Relaxed crystal structures

Ga4Hf3Te8 (R-3m), relaxed in HSE06:
{"group": "R-3m", "cell": {"a": 8.26, "c": 22.13}, "sites": [["Hf", "9e", 0.5, 0, 0], ["Ga", "3b", 0, 0, 0.5], ["Ga", "9d", 0.5, 0, 0.5], ["Te", "6c", 0, 0, 0.2562], ["Te", "18h", 0.4957, 0.5043, 0.2584]]}

Ag2NiGa2Te5 (C2), relaxed in HSE06:
{"group": "I2", "cell": {"a": 9.959, "b": 6.184, "c": 9.747, "beta": 91.36}, "sites": [["Ni", "2a", 0, 0, 0], ["Ag", "4c", 0.1977, 0.0028, 0.4007], ["Ga", "4c", 0.4022, -0.0079, 0.7942], ["Te", "4c", 0.0891, 0.254, 0.19], ["Te", "4c", 0.1969, 0.7719, 0.8922], ["Te", "2b", 0.5, 0.226, 0]]}

Li8Mn8Ga9SbTe24 (I-4m2), relaxed in HSE06:
{"group": "I-4m2", "cell": {"a": 22.193, "c": 6.213}, "sites": [["Ga", "2a", 0, 0, 0], ["Ga", "8g", 0.2026, 0.2026, 0], ["Ga", "8i", 0.404, 0, 0.0082], ["Mn", "8g", 0.3962, 0.3962, 0], ["Mn", "8i", 0.2045, 0, 0.0046], ["Li", "16j", 0.1961, 0.4019, 0.0084], ["Sb", "2c", 0, 0.5, 0.25], ["Te", "8i", 0.0984, 0, 0.755], ["Te", "8i", 0.3061, 0, 0.7671], ["Te", "16j", 0.104, 0.2037, 0.7562], ["Te", "8h", 0.2014, 0.7014, 0.25], ["Te", "8h", 0.4025, 0.9025, 0.25]]}

Ag2NiGa2Te5 (Cm), relaxed in HSE06:
{"group": "Im", "cell": {"a": 21.644, "b": 4.306, "c": 6.365, "beta": 89.99}, "sites": [["Ni", "2a", 0, 0, 0], ["Ag", "2a", 0.1915, 0, -0.028], ["Ag", "2a", 0.4007, 0, -0.0059], ["Ga", "2a", 0.596, 0, -0.0314], ["Ga", "2a", 0.7993, 0, -0.0147], ["Te", "2a", 0.0009, 0.5, 0.2111], ["Te", "2a", 0.1985, 0.5, 0.2492], ["Te", "2a", 0.4021, 0.5, 0.2666], ["Te", "2a", 0.5874, 0.5, 0.2187], ["Te", "2a", 0.7978, 0.5, 0.2308]]}

Ag2NiGa2Te5 (C2), relaxed in r2SCANh:
{"group": "I2", "cell": {"a": 9.931, "b": 6.145, "c": 9.691, "beta": 91.16}, "sites": [["Ni", "2a", 0, 0, 0], ["Ag", "4c", 0.1977, 0.0062, 0.4009], ["Ga", "4c", 0.4026, -0.0053, 0.7934], ["Te", "4c", 0.0896, 0.2545, 0.189], ["Te", "4c", 0.1962, 0.7762, 0.8929], ["Te", "2b", 0.5, 0.2287, 0]]}

Ag5Mn4Ga5CrTe15 (Cm), relaxed in HSE06:
{"group": "Im", "cell": {"a": 13.337, "b": 21.988, "c": 6.425, "beta": 90.01}, "sites": [["Cr", "2a", -0.0098, 0, 0.0154], ["Mn", "4b", 0, 0.1977, -0.0032], ["Mn", "4b", 0.6683, 0.2019, -0.0088], ["Ag", "2a", 0.3293, 0, 0.0044], ["Ag", "4b", 0.3355, 0.2008, 0.0024], ["Ag", "4b", 0.3333, 0.4012, 0.0019], ["Ga", "2a", 0.6627, 0, 0.0013], ["Ga", "4b", -0.0016, 0.4001, -0.0019], ["Ga", "4b", 0.6709, 0.4017, 0.0066], ["Te", "4b", 0.0112, 0.0982, 0.2656], ["Te", "4b", 0.0031, 0.3035, 0.2356], ["Te", "2a", 0.0009, 0.5, 0.2465], ["Te", "4b", 0.3347, 0.0993, 0.2728], ["Te", "4b", 0.3346, 0.3013, 0.261], ["Te", "2a", 0.3245, 0.5, 0.2803], ["Te", "4b", 0.6582, 0.0974, 0.248], ["Te", "4b", 0.6667, 0.3043, 0.2427], ["Te", "2a", 0.6618, 0.5, 0.247]]}

Ag5Mn4Ga5CrTe15 (Cm), relaxed in HSE06:
{"group": "Im", "cell": {"a": 22.202, "b": 13.289, "c": 6.39, "beta": 90.06}, "sites": [["Cr", "2a", -0.0064, 0, 0.0091], ["Mn", "4b", -0.0018, 0.3282, 0.0051], ["Mn", "2a", 0.4, 0, 0.0028], ["Mn", "2a", 0.6022, 0, 0.0034], ["Ag", "2a", 0.1985, 0, 0.0017], ["Ag", "4b", 0.2003, 0.3329, -0.0065], ["Ag", "4b", 0.4013, 0.3331, -0.0039], ["Ga", "4b", 0.604, 0.3364, 0.0028], ["Ga", "2a", 0.7983, 0, -0.0177], ["Ga", "4b", 0.7987, 0.3309, 0.0002], ["Te", "4b", 0.0074, 0.1616, 0.2627], ["Te", "2a", 0.0012, 0.5, 0.2489], ["Te", "4b", 0.2011, 0.1666, 0.2669], ["Te", "2a", 0.2012, 0.5, 0.2551], ["Te", "4b", 0.3954, 0.1656, 0.2608], ["Te", "2a", 0.3963, 0.5, 0.2604], ["Te", "4b", 0.5967, 0.1747, 0.243], ["Te", "2a", 0.5974, 0.5, 0.2425], ["Te", "4b", 0.8011, 0.1659, 0.2327], ["Te", "2a", 0.8, 0.5, 0.2408]]}

Ag5Mn4Ga5CrTe15 (Cm), relaxed in r2SCAN:
{"group": "Im", "cell": {"a": 22.17, "b": 13.257, "c": 6.312, "beta": 89.72}, "sites": [["Cr", "2a", 0.5995, 0, -0.004], ["Mn", "4b", -0.0014, 0.3334, -0.002], ["Mn", "2a", 0.3972, 0, 0.0039], ["Mn", "2a", -0.001, 0, 0.003], ["Ag", "2a", 0.1976, 0, 0.0044], ["Ag", "4b", 0.199, 0.3369, -0.0048], ["Ag", "4b", 0.4026, 0.3337, -0.0037], ["Ga", "4b", 0.6024, 0.3344, -0.0036], ["Ga", "2a", 0.8014, 0, -0.0131], ["Ga", "4b", 0.7985, 0.3303, 0.0003], ["Te", "4b", 0.0069, 0.1667, 0.2493], ["Te", "2a", -0.0026, 0.5, 0.2543], ["Te", "4b", 0.2009, 0.1683, 0.2618], ["Te", "2a", 0.2022, 0.5, 0.2688], ["Te", "4b", 0.3959, 0.1649, 0.2587], ["Te", "2a", 0.3998, 0.5, 0.2608], ["Te", "4b", 0.5974, 0.1721, 0.2359], ["Te", "2a", 0.598, 0.5, 0.2376], ["Te", "4b", 0.8014, 0.1654, 0.24], ["Te", "2a", 0.7988, 0.5, 0.2423]]}

Ag5Mn4Ga5CrTe15 (Cm), relaxed in r2SCAN:
{"group": "Im", "cell": {"a": 22.048, "b": 13.017, "c": 6.455, "beta": 89.96}, "sites": [["Cr", "2a", 0.4042, 0, 0.0028], ["Mn", "4b", -0.0014, 0.331, 0.0012], ["Mn", "2a", 0.6027, 0, 0.0005], ["Mn", "2a", -0.0008, 0, 0.0046], ["Ag", "2a", 0.1976, 0, -0.0006], ["Ag", "4b", 0.2011, 0.3336, -0.0093], ["Ag", "4b", 0.4009, 0.33, 0.0057], ["Ga", "4b", 0.6021, 0.3325, -0.002], ["Ga", "2a", 0.7994, 0, -0.0143], ["Ga", "4b", 0.7975, 0.334, 0.0033], ["Te", "4b", 0.0053, 0.1662, 0.2582], ["Te", "2a", 0.0045, 0.5, 0.2476], ["Te", "4b", 0.2002, 0.1673, 0.2662], ["Te", "2a", 0.2021, 0.5, 0.2582], ["Te", "4b", 0.3957, 0.1593, 0.2659], ["Te", "2a", 0.3987, 0.5, 0.264], ["Te", "4b", 0.597, 0.1717, 0.2453], ["Te", "2a", 0.5973, 0.5, 0.238], ["Te", "4b", 0.8022, 0.1663, 0.2362], ["Te", "2a", 0.8005, 0.5, 0.2504]]}

Li5Mn4Ga5CrTe15 (Cm), relaxed in r2SCAN:
{"group": "Im", "cell": {"a": 21.895, "b": 12.909, "c": 6.458, "beta": 89.95}, "sites": [["Cr", "2a", 0.4034, 0, 0.0021], ["Mn", "4b", -0.0013, 0.3299, -0.0026], ["Mn", "2a", 0.6037, 0, -0.0029], ["Mn", "2a", -0.0007, 0, 0.0009], ["Li", "2a", 0.1982, 0, 0.0067], ["Li", "4b", 0.2017, 0.3337, -0.0012], ["Li", "4b", 0.3996, 0.3333, 0.0035], ["Ga", "4b", 0.602, 0.3323, -0.0038], ["Ga", "2a", 0.7997, 0, -0.0135], ["Ga", "4b", 0.7972, 0.3331, 0.0037], ["Te", "4b", 0.0039, 0.1659, 0.2611], ["Te", "2a", 0.0041, 0.5, 0.2459], ["Te", "4b", 0.2002, 0.1666, 0.2634], ["Te", "2a", 0.2033, 0.5, 0.2528], ["Te", "4b", 0.395, 0.1616, 0.2628], ["Te", "2a", 0.3985, 0.5, 0.2613], ["Te", "4b", 0.599, 0.1717, 0.2468], ["Te", "2a", 0.5993, 0.5, 0.2381], ["Te", "4b", 0.8015, 0.166, 0.2382], ["Te", "2a", 0.7987, 0.5, 0.25]]}

Li5Mn4Ga5CrTe15 (Cm), relaxed in r2SCAN:
{"group": "Im", "cell": {"a": 21.706, "b": 13.074, "c": 6.411, "beta": 89.65}, "sites": [["Cr", "2a", 0.5976, 0, 0.0059], ["Mn", "4b", -0.0009, 0.3283, -0.0059], ["Mn", "2a", 0.4022, 0, -0.0003], ["Mn", "2a", -0.003, 0, 0.001], ["Li", "2a", 0.1987, 0, 0.004], ["Li", "4b", 0.2004, 0.3325, 0.0073], ["Li", "4b", 0.3988, 0.3373, 0.0026], ["Ga", "4b", 0.6014, 0.3336, -0.004], ["Ga", "2a", 0.796, 0, -0.0096], ["Ga", "4b", 0.7988, 0.3307, -0.0003], ["Te", "4b", 0.0032, 0.1654, 0.2578], ["Te", "2a", 0.0019, 0.5, 0.2354], ["Te", "4b", 0.2009, 0.1647, 0.2617], ["Te", "2a", 0.1973, 0.5, 0.258], ["Te", "4b", 0.396, 0.1677, 0.2516], ["Te", "2a", 0.3953, 0.5, 0.2609], ["Te", "4b", 0.6009, 0.1739, 0.2434], ["Te", "2a", 0.5984, 0.5, 0.2378], ["Te", "4b", 0.8001, 0.166, 0.2392], ["Te", "2a", 0.8005, 0.5, 0.2436]]}
